Relaxed surfaces of NiV2O6 (Pbcn)

Miller indices refer to the conventional cell with roughly a = 13.2 Å, b = 5.4 Å, c = 4.8 Å. A slab's termination, or an adsorbate's site, needn't be the most stable one. Unless it was free, the lattice is the bulk crystal's, which may come from another functional.

A (010) slab with H added as an adsorbate (HNi16O96V32, net moment 33 μB), relaxed in r2SCAN+U with the first 48 atoms held:
145
Lattice="9.5758 0 0 0 13.3807 0 0 0 24.4542" pbc="T T F"
O 1.752 1.886 5.298
O 6.538 1.888 5.295
O 0.638 11.492 5.295
O 5.424 11.493 5.297
O 4.299 3.391 6.099
O 9.087 3.391 6.098
O 2.736 5.584 6.099
O 7.523 5.584 6.096
O 4.442 7.795 6.098
O 9.229 7.795 6.094
O 2.878 9.988 6.098
O 7.666 9.988 6.098
Ni 1.194 6.69 6.518
Ni 5.983 6.689 6.518
V 0.927 2.389 6.553
V 5.715 2.389 6.552
V 1.462 10.991 6.551
V 6.25 10.991 6.552
V 8.296 4.586 7.149
V 8.457 8.792 7.148
V 3.509 4.586 7.151
V 3.667 8.793 7.15
Ni 3.589 -0.001 7.478
Ni 8.376 -0.001 7.48
O 0.375 1.019 7.46
O 5.165 1.018 7.458
O 1.979 3.436 7.533
O 6.768 3.434 7.531
O 0.409 9.944 7.532
O 5.198 9.944 7.532
O 2.012 12.362 7.457
O 6.801 12.36 7.459
O 0.226 5.417 7.624
O 5.017 5.416 7.625
O 2.161 7.963 7.623
O 6.951 7.963 7.623
O 2.666 5.42 8.79
O 7.453 5.418 8.79
O 4.51 7.961 8.79
O 9.297 7.961 8.789
O 2.833 1.147 8.905
O 7.62 1.146 8.907
O 4.373 3.381 8.937
O 9.162 3.381 8.937
O 2.803 10 8.936
O 7.591 10.001 8.938
O 4.344 12.233 8.906
O 9.132 12.233 8.908
Ni 1.194 13.378 9.059
Ni 5.983 13.378 9.056
V 1.215 4.526 9.218
V 6.002 4.525 9.221
V 1.17 8.863 9.224
V 5.964 8.859 9.217
V 3.636 2.182 9.98
V 8.427 2.183 9.978
V 3.533 11.2 9.982
V 8.33 11.198 9.986
Ni 3.591 6.694 10.077
Ni 8.377 6.695 10.075
O 1.953 3.312 10.268
O 6.737 3.311 10.268
O 0.465 5.588 10.281
O 5.252 5.586 10.286
O 1.933 7.799 10.285
O 6.713 7.8 10.283
O 0.433 10.062 10.259
O 5.219 10.073 10.268
O 0.284 1.289 10.378
O 5.07 1.286 10.379
O 2.103 12.095 10.397
O 6.89 12.091 10.381
O 2.675 1.286 11.575
O 7.462 1.283 11.563
O 4.483 12.097 11.586
O 9.288 12.085 11.56
O 4.356 3.31 11.685
O 9.137 3.324 11.669
O 2.871 5.585 11.677
O 7.645 5.589 11.668
O 4.323 7.801 11.673
O 9.113 7.797 11.668
O 2.824 10.084 11.705
O 7.623 10.063 11.687
Ni 1.204 6.701 11.868
Ni 5.987 6.695 11.884
V 1.248 2.19 11.97
V 6.032 2.173 11.966
V 1.162 11.224 12.014
V 5.912 11.195 11.957
V 3.632 4.523 12.733
V 8.411 4.527 12.72
V 3.569 8.86 12.738
V 8.367 8.865 12.731
Ni 3.536 0.011 12.933
Ni 8.38 13.346 12.855
O 5.215 1.138 13.036
O 0.418 1.166 13.03
O 1.995 3.383 13.022
O 6.788 3.369 13.021
O 0.408 9.999 13.026
O 5.192 9.997 13.015
O 6.729 12.22 13.035
O 1.889 12.268 13.103
O 0.292 5.434 13.154
O 5.082 5.407 13.176
O 2.121 7.96 13.169
O 6.912 7.961 13.171
O 2.648 5.419 14.338
O 7.431 5.41 14.324
O 4.565 7.956 14.33
O 9.353 7.958 14.336
O 7.531 0.973 14.442
O 4.417 3.413 14.427
O 9.175 3.465 14.378
O 2.806 9.939 14.43
O 7.589 9.938 14.427
Ni 5.953 13.347 14.447
O 2.751 1.043 14.521
O 9.162 12.335 14.46
O 4.367 12.364 14.509
Ni 1.045 0.181 14.653
V 5.964 4.535 14.81
V 1.128 4.621 14.78
V 1.284 8.784 14.815
V 6.071 8.786 14.801
V 8.202 2.297 15.285
V 3.328 2.409 15.404
Ni 3.634 6.674 15.446
Ni 8.375 6.697 15.43
V 3.848 10.982 15.419
V 8.647 10.987 15.396
O 6.845 3.344 15.835
O 0.345 5.594 15.849
O 5.277 9.99 15.848
O 1.895 3.406 15.865
O 5.173 5.527 15.863
O 2.077 7.785 15.858
O 6.833 7.788 15.866
O 0.495 9.983 15.858
O 0.042 1.299 16.08
H 0.634 1.803 16.655
O 4.113 1.902 16.688
O 3.046 11.458 16.7
O 7.843 11.506 16.663

A (010) slab with H added as an adsorbate (HNi16O96V32, net moment 31 μB), relaxed in r2SCAN+U with the first 48 atoms held:
145
Lattice="9.5758 0 0 0 13.3807 0 0 0 24.4542" pbc="T T F"
O 1.752 1.886 5.298
O 6.538 1.888 5.295
O 0.638 11.492 5.295
O 5.424 11.493 5.297
O 4.299 3.391 6.099
O 9.087 3.391 6.098
O 2.736 5.584 6.099
O 7.523 5.584 6.096
O 4.442 7.795 6.098
O 9.229 7.795 6.094
O 2.878 9.988 6.098
O 7.666 9.988 6.098
Ni 1.194 6.69 6.518
Ni 5.983 6.689 6.518
V 0.927 2.389 6.553
V 5.715 2.389 6.552
V 1.462 10.991 6.551
V 6.25 10.991 6.552
V 8.296 4.586 7.149
V 8.457 8.792 7.148
V 3.509 4.586 7.151
V 3.667 8.793 7.15
Ni 3.589 -0.001 7.478
Ni 8.376 -0.001 7.48
O 0.375 1.019 7.46
O 5.165 1.018 7.458
O 1.979 3.436 7.533
O 6.768 3.434 7.531
O 0.409 9.944 7.532
O 5.198 9.944 7.532
O 2.012 12.362 7.457
O 6.801 12.36 7.459
O 0.226 5.417 7.624
O 5.017 5.416 7.625
O 2.161 7.963 7.623
O 6.951 7.963 7.623
O 2.666 5.42 8.79
O 7.453 5.418 8.79
O 4.51 7.961 8.79
O 9.297 7.961 8.789
O 2.833 1.147 8.905
O 7.62 1.146 8.907
O 4.373 3.381 8.937
O 9.162 3.381 8.937
O 2.803 10 8.936
O 7.591 10.001 8.938
O 4.344 12.233 8.906
O 9.132 12.233 8.908
Ni 1.194 0.004 9.057
Ni 5.981 13.378 9.055
V 1.213 4.524 9.217
V 6.001 4.524 9.22
V 1.173 8.855 9.217
V 5.962 8.862 9.218
V 3.639 2.181 9.982
V 8.424 2.183 9.982
V 3.525 11.192 9.984
V 8.348 11.192 9.986
Ni 3.589 6.689 10.068
Ni 8.374 6.694 10.078
O 1.949 3.313 10.267
O 6.739 3.312 10.269
O 0.456 5.586 10.28
O 5.253 5.584 10.284
O 1.925 7.794 10.279
O 6.717 7.803 10.285
O 0.435 10.063 10.262
O 5.23 10.077 10.263
O 0.281 1.291 10.384
O 5.071 1.289 10.383
O 2.103 12.101 10.376
O 6.897 12.091 10.385
O 2.68 1.296 11.577
O 7.467 1.294 11.572
O 4.32 7.795 11.624
O 4.499 12.118 11.582
O 9.305 12.079 11.562
O 4.349 3.316 11.69
O 9.135 3.324 11.69
O 2.856 5.585 11.669
O 7.645 5.593 11.673
O 9.109 7.807 11.692
O 2.835 10.086 11.693
O 7.626 10.073 11.686
Ni 1.191 6.684 11.856
Ni 5.986 6.7 11.88
V 5.934 11.237 11.937
V 1.248 2.196 11.972
V 6.033 2.191 11.975
V 1.184 11.191 11.988
V 3.613 4.53 12.736
V 8.399 4.532 12.736
V 8.348 8.881 12.734
V 3.676 8.846 12.763
Ni 3.587 0.019 12.921
Ni 8.389 0.003 12.875
O 0.44 1.16 13.048
O 1.981 3.392 13.016
O 6.772 3.39 13.021
O 0.406 10.009 13.028
O 5.201 10.009 12.988
O 6.745 12.246 13.031
O 5.232 1.156 13.053
O 2.09 7.949 13.145
O 1.944 12.262 13.059
O 0.272 5.44 13.168
O 5.064 5.429 13.162
O 6.912 7.976 13.176
O 2.622 5.434 14.334
O 7.416 5.43 14.334
O 4.462 7.997 14.254
O 9.165 3.449 14.421
O 4.375 3.45 14.429
O 9.322 8.029 14.402
O 2.758 9.985 14.361
Ni 1.2 0.033 14.491
O 7.559 1.021 14.478
O 2.771 1.051 14.51
O 7.6 10.027 14.458
O 4.389 12.384 14.52
O 9.201 12.381 14.496
Ni 5.986 13.363 14.474
V 1.342 8.712 14.649
V 1.112 4.613 14.806
V 5.914 4.595 14.803
V 6.102 8.821 14.815
V 3.318 2.42 15.421
V 8.113 2.388 15.385
Ni 3.619 6.714 15.416
V 3.775 11.003 15.394
V 8.627 11.053 15.423
Ni 8.351 6.708 15.47
O 2.059 7.805 15.81
O 1.897 3.419 15.863
O 6.702 3.393 15.851
O 0.334 5.611 15.856
O 5.146 5.6 15.852
O 6.843 7.826 15.906
O 5.1 10.033 15.892
O 0.577 10.092 15.925
H 1.326 10.603 16.36
O 8.942 1.875 16.635
O 2.738 11.464 16.57
O 4.126 1.926 16.69
O 7.8 11.615 16.652

A (010) slab with H added as an adsorbate (HNi16O96V32, net moment 33 μB), relaxed in r2SCAN+U with the first 48 atoms held:
145
Lattice="9.5758 0 0 0 13.3807 0 0 0 24.4542" pbc="T T F"
O 1.752 1.886 5.298
O 6.538 1.888 5.295
O 0.638 11.492 5.295
O 5.424 11.493 5.297
O 4.299 3.391 6.099
O 9.087 3.391 6.098
O 2.736 5.584 6.099
O 7.523 5.584 6.096
O 4.442 7.795 6.098
O 9.229 7.795 6.094
O 2.878 9.988 6.098
O 7.666 9.988 6.098
Ni 1.194 6.69 6.518
Ni 5.983 6.689 6.518
V 0.927 2.389 6.553
V 5.715 2.389 6.552
V 1.462 10.991 6.551
V 6.25 10.991 6.552
V 8.296 4.586 7.149
V 8.457 8.792 7.148
V 3.509 4.586 7.151
V 3.667 8.793 7.15
Ni 3.589 -0.001 7.478
Ni 8.376 -0.001 7.48
O 0.375 1.019 7.46
O 5.165 1.018 7.458
O 1.979 3.436 7.533
O 6.768 3.434 7.531
O 0.409 9.944 7.532
O 5.198 9.944 7.532
O 2.012 12.362 7.457
O 6.801 12.36 7.459
O 0.226 5.417 7.624
O 5.017 5.416 7.625
O 2.161 7.963 7.623
O 6.951 7.963 7.623
O 2.666 5.42 8.79
O 7.453 5.418 8.79
O 4.51 7.961 8.79
O 9.297 7.961 8.789
O 2.833 1.147 8.905
O 7.62 1.146 8.907
O 4.373 3.381 8.937
O 9.162 3.381 8.937
O 2.803 10 8.936
O 7.591 10.001 8.938
O 4.344 12.233 8.906
O 9.132 12.233 8.908
Ni 1.198 0.008 9.059
Ni 5.985 0.003 9.056
V 1.21 4.513 9.221
V 6.002 4.521 9.221
V 5.964 8.849 9.212
V 1.174 8.855 9.216
V 3.65 2.187 9.991
V 8.417 2.171 9.997
V 3.545 11.192 9.975
V 8.334 11.191 9.976
Ni 3.591 6.678 10.072
Ni 8.38 6.681 10.071
O 1.944 3.309 10.281
O 6.73 3.32 10.268
O 0.465 5.586 10.281
O 5.252 5.588 10.283
O 1.933 7.8 10.279
O 6.72 7.797 10.278
O 0.441 10.072 10.268
O 5.227 10.068 10.264
O 0.273 1.279 10.383
O 5.067 1.272 10.37
O 2.111 12.089 10.392
O 6.9 12.087 10.381
O 2.672 1.271 11.572
O 7.44 1.321 11.555
O 4.505 12.082 11.561
O 9.295 12.097 11.573
O 4.363 3.281 11.705
O 9.145 3.311 11.696
O 2.875 5.582 11.651
O 7.649 5.579 11.66
O 4.333 7.8 11.672
O 9.116 7.797 11.669
O 2.837 10.072 11.692
O 7.625 10.063 11.687
Ni 1.207 6.685 11.864
Ni 5.994 6.681 11.865
V 1.254 2.199 11.981
V 5.973 2.223 11.992
V 1.149 11.213 11.972
V 5.945 11.182 11.954
V 8.406 4.53 12.734
V 3.578 8.861 12.728
V 8.373 8.857 12.733
V 3.602 4.6 12.811
Ni 3.592 13.354 12.799
Ni 8.363 0.03 12.853
O 5.197 1.121 13.05
O 1.998 3.341 13.044
O 6.761 3.38 13.032
O 0.419 10.002 13.008
O 5.196 10.01 13.022
O 6.734 12.226 13.03
O 0.453 1.147 13.059
O 0.276 5.437 13.148
O 1.953 12.254 13.068
O 5.098 5.412 13.154
O 2.125 7.961 13.16
O 6.912 7.953 13.162
O 2.74 5.383 14.281
O 7.439 5.403 14.323
O 4.57 7.95 14.335
O 9.352 7.955 14.332
O 9.158 3.406 14.416
O 2.833 9.939 14.426
O 7.6 9.926 14.421
Ni 6.008 13.372 14.44
O 7.557 1.029 14.452
O 4.458 3.383 14.47
O 9.145 12.344 14.46
Ni 1.118 13.379 14.492
O 4.371 12.438 14.596
O 2.788 0.901 14.789
V 5.961 4.538 14.83
V 1.054 4.615 14.801
V 1.287 8.767 14.792
V 6.083 8.751 14.784
H 3.424 0.164 15.062
V 8.165 2.346 15.401
Ni 3.62 6.65 15.432
V 3.887 10.94 15.426
V 8.651 10.972 15.396
Ni 8.384 6.677 15.453
V 3.375 2.514 15.567
O 2.073 7.776 15.838
O 0.512 9.991 15.834
O 5.306 9.982 15.849
O 2.001 3.429 15.947
O 6.781 3.386 15.904
O 0.316 5.601 15.901
O 5.175 5.558 15.854
O 6.836 7.772 15.859
O 9.063 1.761 16.575
O 3.077 11.379 16.711
O 7.84 11.471 16.662
O 4.174 2.081 16.861

A (010) slab with H added as an adsorbate (HNi16O96V32, net moment 31 μB), relaxed in r2SCAN+U with the first 48 atoms held:
145
Lattice="9.5758 0 0 0 13.3807 0 0 0 24.4542" pbc="T T F"
O 1.752 1.886 5.298
O 6.538 1.888 5.295
O 0.638 11.492 5.295
O 5.424 11.493 5.297
O 4.299 3.391 6.099
O 9.087 3.391 6.098
O 2.736 5.584 6.099
O 7.523 5.584 6.096
O 4.442 7.795 6.098
O 9.229 7.795 6.094
O 2.878 9.988 6.098
O 7.666 9.988 6.098
Ni 1.194 6.69 6.518
Ni 5.983 6.689 6.518
V 0.927 2.389 6.553
V 5.715 2.389 6.552
V 1.462 10.991 6.551
V 6.25 10.991 6.552
V 8.296 4.586 7.149
V 8.457 8.792 7.148
V 3.509 4.586 7.151
V 3.667 8.793 7.15
Ni 3.589 -0.001 7.478
Ni 8.376 -0.001 7.48
O 0.375 1.019 7.46
O 5.165 1.018 7.458
O 1.979 3.436 7.533
O 6.768 3.434 7.531
O 0.409 9.944 7.532
O 5.198 9.944 7.532
O 2.012 12.362 7.457
O 6.801 12.36 7.459
O 0.226 5.417 7.624
O 5.017 5.416 7.625
O 2.161 7.963 7.623
O 6.951 7.963 7.623
O 2.666 5.42 8.79
O 7.453 5.418 8.79
O 4.51 7.961 8.79
O 9.297 7.961 8.789
O 2.833 1.147 8.905
O 7.62 1.146 8.907
O 4.373 3.381 8.937
O 9.162 3.381 8.937
O 2.803 10 8.936
O 7.591 10.001 8.938
O 4.344 12.233 8.906
O 9.132 12.233 8.908
Ni 1.194 0.002 9.058
Ni 5.983 0.003 9.054
V 1.215 4.527 9.222
V 5.987 4.522 9.222
V 1.172 8.857 9.217
V 5.963 8.852 9.219
V 3.633 2.158 9.995
V 8.427 2.178 9.981
V 3.545 11.19 9.975
V 8.331 11.193 9.978
Ni 3.589 6.688 10.083
Ni 8.369 6.682 10.079
O 1.969 3.332 10.273
O 6.732 3.317 10.273
O 0.464 5.592 10.287
O 5.25 5.589 10.292
O 1.931 7.803 10.283
O 6.713 7.798 10.288
O 0.44 10.073 10.267
O 5.226 10.068 10.265
O 0.275 1.289 10.383
O 5.085 1.292 10.378
O 2.111 12.094 10.382
O 6.899 12.096 10.378
O 2.735 1.306 11.556
O 7.466 1.314 11.571
O 4.514 12.097 11.554
O 9.299 12.11 11.572
O 4.37 3.344 11.705
O 9.112 3.348 11.708
O 2.858 5.599 11.689
O 7.635 5.602 11.691
O 4.325 7.808 11.684
O 9.108 7.81 11.673
O 2.843 10.08 11.687
O 7.625 10.083 11.689
V 1.249 2.248 11.937
Ni 1.201 6.71 11.876
Ni 5.973 6.683 11.9
V 6.037 2.214 11.974
V 1.152 11.229 11.964
V 5.953 11.209 11.965
V 3.573 4.498 12.741
V 8.392 4.53 12.747
V 3.575 8.878 12.735
V 8.374 8.876 12.737
Ni 3.601 0.015 12.765
Ni 8.397 0.067 12.88
O 5.211 1.165 13.044
O 6.772 3.398 13.026
O 0.418 10.018 13.015
O 5.195 10.036 13.03
O 1.977 12.261 13.038
O 6.735 12.258 13.035
O 0.456 1.154 13.07
O 2.044 3.42 13.125
O 5.051 5.425 13.217
O 0.285 5.464 13.174
O 2.122 7.992 13.177
O 6.908 7.984 13.173
O 4.562 7.996 14.346
O 9.344 8.002 14.34
Ni 1.143 0.017 14.431
Ni 6.02 0.028 14.447
O 9.153 3.501 14.432
O 2.619 5.499 14.385
O 7.399 5.479 14.359
O 2.818 9.988 14.433
O 7.586 9.969 14.421
O 7.572 1.06 14.488
O 4.357 3.472 14.483
O 9.157 12.364 14.461
O 4.376 12.482 14.624
O 2.806 0.935 14.768
V 1.104 4.7 14.771
V 5.896 4.673 14.82
V 1.271 8.841 14.808
V 6.079 8.804 14.789
H 3.45 0.197 15.047
V 8.104 2.44 15.398
V 3.877 10.983 15.441
V 8.625 11.025 15.401
V 3.28 2.562 15.52
Ni 8.372 6.743 15.46
Ni 3.597 6.752 15.483
O 6.683 3.429 15.843
O 1.861 3.479 15.918
O 5.126 5.638 15.91
O 0.336 5.666 15.857
O 6.832 7.83 15.874
O 2.052 7.862 15.873
O 0.482 10.037 15.856
O 5.295 10.021 15.86
O 7.786 11.554 16.64
O 8.911 1.943 16.668
O 3.072 11.409 16.731
O 4.078 2.172 16.819

A (010) slab with H added as an adsorbate (HNi16O96V32, net moment 33 μB), relaxed in r2SCAN+U with the first 48 atoms held:
145
Lattice="9.5758 0 0 0 13.3807 0 0 0 24.4542" pbc="T T F"
O 1.752 1.886 5.298
O 6.538 1.888 5.295
O 0.638 11.492 5.295
O 5.424 11.493 5.297
O 4.299 3.391 6.099
O 9.087 3.391 6.098
O 2.736 5.584 6.099
O 7.523 5.584 6.096
O 4.442 7.795 6.098
O 9.229 7.795 6.094
O 2.878 9.988 6.098
O 7.666 9.988 6.098
Ni 1.194 6.69 6.518
Ni 5.983 6.689 6.518
V 0.927 2.389 6.553
V 5.715 2.389 6.552
V 1.462 10.991 6.551
V 6.25 10.991 6.552
V 8.296 4.586 7.149
V 8.457 8.792 7.148
V 3.509 4.586 7.151
V 3.667 8.793 7.15
Ni 3.589 -0.001 7.478
Ni 8.376 -0.001 7.48
O 0.375 1.019 7.46
O 5.165 1.018 7.458
O 1.979 3.436 7.533
O 6.768 3.434 7.531
O 0.409 9.944 7.532
O 5.198 9.944 7.532
O 2.012 12.362 7.457
O 6.801 12.36 7.459
O 0.226 5.417 7.624
O 5.017 5.416 7.625
O 2.161 7.963 7.623
O 6.951 7.963 7.623
O 2.666 5.42 8.79
O 7.453 5.418 8.79
O 4.51 7.961 8.79
O 9.297 7.961 8.789
O 2.833 1.147 8.905
O 7.62 1.146 8.907
O 4.373 3.381 8.937
O 9.162 3.381 8.937
O 2.803 10 8.936
O 7.591 10.001 8.938
O 4.344 12.233 8.906
O 9.132 12.233 8.908
Ni 5.982 0.001 9.056
Ni 1.193 13.375 9.057
V 1.213 4.527 9.217
V 6 4.526 9.216
V 1.172 8.864 9.221
V 5.96 8.858 9.216
V 3.636 2.184 9.979
V 8.426 2.182 9.98
V 3.56 11.189 9.989
V 8.317 11.19 9.987
Ni 3.586 6.697 10.077
Ni 8.373 6.692 10.069
O 1.95 3.311 10.267
O 6.736 3.312 10.263
O 0.461 5.586 10.28
O 5.245 5.585 10.279
O 1.928 7.8 10.28
O 6.713 7.798 10.278
O 0.442 10.07 10.272
O 5.223 10.07 10.26
O 0.284 1.289 10.383
O 5.069 1.292 10.381
O 2.109 12.09 10.394
O 6.899 12.107 10.374
O 2.681 1.292 11.578
O 7.468 1.298 11.567
O 9.1 7.798 11.64
O 4.517 12.094 11.564
O 9.308 12.109 11.585
O 4.343 3.321 11.683
O 9.131 3.321 11.686
O 2.85 5.594 11.667
O 7.638 5.588 11.661
O 4.321 7.805 11.665
O 2.844 10.086 11.696
O 7.629 10.106 11.689
Ni 1.193 6.706 11.869
Ni 5.973 6.694 11.864
V 1.252 2.195 11.965
V 6.033 2.194 11.965
V 1.17 11.238 11.952
V 5.967 11.205 11.985
V 3.605 4.529 12.725
V 8.39 4.53 12.725
V 8.349 8.813 12.747
V 3.574 8.859 12.741
Ni 3.611 0.005 12.901
Ni 8.377 0.035 12.888
O 0.443 1.171 13.048
O 5.235 1.164 13.049
O 1.981 3.395 13.014
O 6.77 3.39 13.008
O 0.435 9.998 13.043
O 5.22 10.018 13.018
O 6.879 7.974 13.136
O 1.962 12.252 13.051
O 6.744 12.269 13.054
O 0.269 5.438 13.159
O 5.053 5.431 13.158
O 2.118 7.988 13.151
O 2.61 5.441 14.326
O 7.393 5.43 14.313
O 4.545 8.004 14.315
O 9.249 7.994 14.283
O 4.362 3.456 14.421
O 9.158 3.476 14.431
O 7.54 10.002 14.421
Ni 1.2 0.022 14.471
Ni 6.001 0.026 14.49
O 2.775 1.04 14.503
O 7.57 1.055 14.498
O 2.865 9.988 14.455
O 4.427 12.394 14.504
O 9.191 12.395 14.459
V 1.177 9.027 14.652
V 1.103 4.636 14.791
V 5.888 4.61 14.8
V 6.04 8.849 14.81
V 3.299 2.423 15.405
V 8.105 2.425 15.41
Ni 3.588 6.741 15.421
Ni 8.334 6.72 15.395
V 3.865 11.043 15.439
V 8.562 11.077 15.383
O 1.878 3.431 15.841
O 5.124 5.618 15.848
O 6.811 7.825 15.84
O 0.418 10.088 15.842
O 6.679 3.415 15.855
O 0.348 5.671 15.858
O 2.04 7.807 15.894
O 5.261 10.001 15.895
H 1.393 7.172 16.241
O 7.702 11.646 16.59
O 4.108 1.944 16.678
O 8.922 1.929 16.673
O 3.013 11.56 16.673

A (010) slab with H added as an adsorbate (HNi16O96V32, net moment 31 μB), relaxed in r2SCAN+U with the first 48 atoms held:
145
Lattice="9.5758 0 0 0 13.3807 0 0 0 24.4542" pbc="T T F"
O 1.752 1.886 5.298
O 6.538 1.888 5.295
O 0.638 11.492 5.295
O 5.424 11.493 5.297
O 4.299 3.391 6.099
O 9.087 3.391 6.098
O 2.736 5.584 6.099
O 7.523 5.584 6.096
O 4.442 7.795 6.098
O 9.229 7.795 6.094
O 2.878 9.988 6.098
O 7.666 9.988 6.098
Ni 1.194 6.69 6.518
Ni 5.983 6.689 6.518
V 0.927 2.389 6.553
V 5.715 2.389 6.552
V 1.462 10.991 6.551
V 6.25 10.991 6.552
V 8.296 4.586 7.149
V 8.457 8.792 7.148
V 3.509 4.586 7.151
V 3.667 8.793 7.15
Ni 3.589 -0.001 7.478
Ni 8.376 -0.001 7.48
O 0.375 1.019 7.46
O 5.165 1.018 7.458
O 1.979 3.436 7.533
O 6.768 3.434 7.531
O 0.409 9.944 7.532
O 5.198 9.944 7.532
O 2.012 12.362 7.457
O 6.801 12.36 7.459
O 0.226 5.417 7.624
O 5.017 5.416 7.625
O 2.161 7.963 7.623
O 6.951 7.963 7.623
O 2.666 5.42 8.79
O 7.453 5.418 8.79
O 4.51 7.961 8.79
O 9.297 7.961 8.789
O 2.833 1.147 8.905
O 7.62 1.146 8.907
O 4.373 3.381 8.937
O 9.162 3.381 8.937
O 2.803 10 8.936
O 7.591 10.001 8.938
O 4.344 12.233 8.906
O 9.132 12.233 8.908
Ni 5.985 0.003 9.056
Ni 1.195 13.378 9.056
V 1.214 4.524 9.219
V 6.001 4.518 9.219
V 1.176 8.855 9.217
V 5.961 8.857 9.218
V 3.624 2.182 9.984
V 8.438 2.188 9.988
V 3.541 11.196 9.981
V 8.327 11.197 9.981
Ni 3.587 6.685 10.078
Ni 8.38 6.69 10.066
O 1.949 3.318 10.264
O 6.734 3.303 10.267
O 0.464 5.586 10.283
O 5.247 5.581 10.282
O 1.928 7.794 10.281
O 6.717 7.798 10.28
O 0.44 10.068 10.267
O 5.227 10.069 10.267
O 0.286 1.278 10.376
O 5.063 1.286 10.381
O 2.109 12.09 10.382
O 6.894 12.091 10.386
O 2.659 1.312 11.566
O 7.464 1.259 11.58
O 7.65 5.592 11.626
O 4.501 12.091 11.574
O 9.288 12.087 11.573
O 4.339 3.313 11.68
O 9.129 3.283 11.697
O 2.853 5.574 11.683
O 4.319 7.792 11.669
O 9.115 7.793 11.671
O 2.834 10.061 11.687
O 7.621 10.066 11.69
Ni 1.197 6.681 11.874
Ni 5.982 6.689 11.868
V 1.2 2.198 11.982
V 6.041 2.162 11.952
V 1.144 11.189 11.966
V 5.932 11.198 11.974
V 3.616 4.499 12.726
V 3.569 8.852 12.734
V 8.36 8.854 12.732
V 8.342 4.575 12.762
Ni 3.577 0.007 12.883
Ni 8.379 13.363 12.895
O 0.437 1.122 13.049
O 5.223 1.143 13.04
O 1.973 3.383 13.037
O 6.759 3.367 12.994
O 0.41 9.994 13.016
O 5.198 9.994 13.013
O 1.951 12.223 13.041
O 6.735 12.235 13.056
O 0.291 5.384 13.158
O 5.06 5.425 13.158
O 2.119 7.951 13.168
O 6.908 7.951 13.159
O 7.515 5.362 14.264
O 9.352 7.95 14.332
O 4.559 7.953 14.33
O 9.186 3.324 14.434
O 4.344 3.393 14.415
O 2.635 5.421 14.368
O 2.808 9.935 14.424
O 7.597 9.93 14.423
Ni 5.967 0.011 14.47
O 2.761 0.996 14.499
O 4.406 12.354 14.488
O 9.181 12.352 14.494
Ni 1.191 13.355 14.473
O 7.567 1.014 14.551
V 1.153 4.587 14.763
V 5.84 4.588 14.769
V 1.28 8.778 14.805
V 6.068 8.771 14.798
V 3.312 2.363 15.406
V 8.158 2.37 15.407
Ni 8.38 6.65 15.404
V 3.868 10.98 15.397
V 8.645 10.976 15.402
Ni 3.609 6.696 15.474
O 0.342 5.54 15.829
O 6.842 7.765 15.841
O 5.283 9.975 15.85
O 6.863 3.325 15.876
O 1.884 3.356 15.871
O 5.114 5.561 15.887
O 2.051 7.788 15.867
O 0.49 9.983 15.853
O 9.196 1.755 16.698
O 4.141 1.859 16.663
O 3.053 11.479 16.662
O 7.826 11.476 16.664
H 0.343 2.339 16.984
